Relaxed surfaces of Ta5C4H (I4/m)

Miller indices refer to the conventional cell with roughly a = 7.0 Å, c = 4.5 Å. A slab's termination, or an adsorbate's site, needn't be the most stable one. Unless it was free, the lattice is the bulk crystal's, which may come from another functional.

A (001) slab (20 C, 5 H and 25 Ta atoms), relaxed in r2SCAN:
50
Lattice="7.0015 0 0 0 7.0015 0 0 0 23.8077" pbc="T T F"
C 4.24 1.377 7.347
C 1.377 2.761 7.347
C 5.625 4.24 7.347
C 2.761 5.625 7.347
H 0 0 7.614
Ta 2.202 0.761 7.574
Ta 6.24 2.202 7.574
Ta 3.501 3.501 7.573
Ta 0.761 4.799 7.574
Ta 4.799 6.24 7.574
H 3.501 3.501 9.571
Ta 0 0 9.7
C 2.114 0.673 9.667
Ta 4.204 1.407 9.711
C 6.329 2.114 9.667
Ta 1.407 2.797 9.711
Ta 5.595 4.204 9.711
C 0.673 4.888 9.667
Ta 2.797 5.595 9.711
C 4.888 6.329 9.667
H 0 0 11.904
Ta 2.13 0.729 11.904
C 4.193 1.377 11.904
Ta 6.273 2.13 11.904
C 1.377 2.809 11.904
Ta 3.501 3.501 11.904
C 5.624 4.193 11.904
Ta 0.729 4.872 11.904
C 2.809 5.624 11.904
Ta 4.872 6.273 11.904
Ta 0 0 14.108
C 2.114 0.673 14.141
Ta 4.204 1.407 14.096
C 6.329 2.114 14.141
Ta 1.407 2.797 14.096
Ta 5.595 4.204 14.096
C 0.673 4.888 14.141
Ta 2.797 5.595 14.096
C 4.888 6.329 14.141
H 3.501 3.501 14.237
H 0 0 16.194
Ta 2.202 0.761 16.233
Ta 6.24 2.202 16.233
Ta 3.501 3.501 16.234
Ta 0.761 4.799 16.233
Ta 4.799 6.24 16.233
C 4.24 1.377 16.46
C 1.377 2.761 16.46
C 5.625 4.24 16.46
C 2.761 5.625 16.46

A (130) slab (20 C, 5 H and 25 Ta atoms), relaxed in r2SCAN:
50
Lattice="4.4538 0 0 2.2269 11.0704 0 0 0 23.859" pbc="T T F"
C 2.227 0.008 7.402
C 2.227 4.468 7.407
C 2.227 8.819 7.359
C 4.454 2.232 7.457
Ta 4.454 0.022 7.631
Ta 2.227 2.199 7.639
Ta 4.454 4.327 7.621
Ta 2.23 6.65 7.64
H 4.446 6.646 7.571
Ta 4.454 8.992 7.618
H 4.454 0.02 9.627
Ta 2.227 0.029 9.746
C 2.227 2.225 9.721
Ta 2.227 4.434 9.707
C 4.454 4.397 9.696
Ta 4.454 6.637 9.742
C 2.226 6.684 9.684
Ta 2.227 8.877 9.711
C 4.454 8.865 9.689
Ta 4.454 2.226 9.808
Ta 4.454 8.886 11.818
C 2.227 0.018 11.946
Ta 2.227 2.178 11.948
H 2.227 4.428 11.929
Ta 4.454 4.428 11.929
C 4.454 6.648 11.887
Ta 2.227 6.678 11.911
C 2.227 8.838 11.913
C 4.454 2.208 11.972
Ta 2.227 11.041 12.041
Ta 4.454 2.219 14.117
C 2.227 6.631 14.138
Ta 4.454 6.63 14.051
Ta 2.227 8.827 14.113
Ta 4.454 11.05 14.148
C 2.227 2.173 14.175
Ta 2.227 4.422 14.152
C 4.454 4.46 14.163
H 4.454 8.836 14.232
C 2.227 11.062 14.17
Ta 2.224 2.207 16.219
Ta 4.454 4.529 16.238
Ta 2.227 6.657 16.22
Ta 4.454 8.835 16.228
Ta 2.227 10.935 16.241
H 4.462 2.211 16.288
C 4.454 6.625 16.402
C 2.227 0.037 16.5
C 2.227 4.388 16.452
C 2.227 8.848 16.457
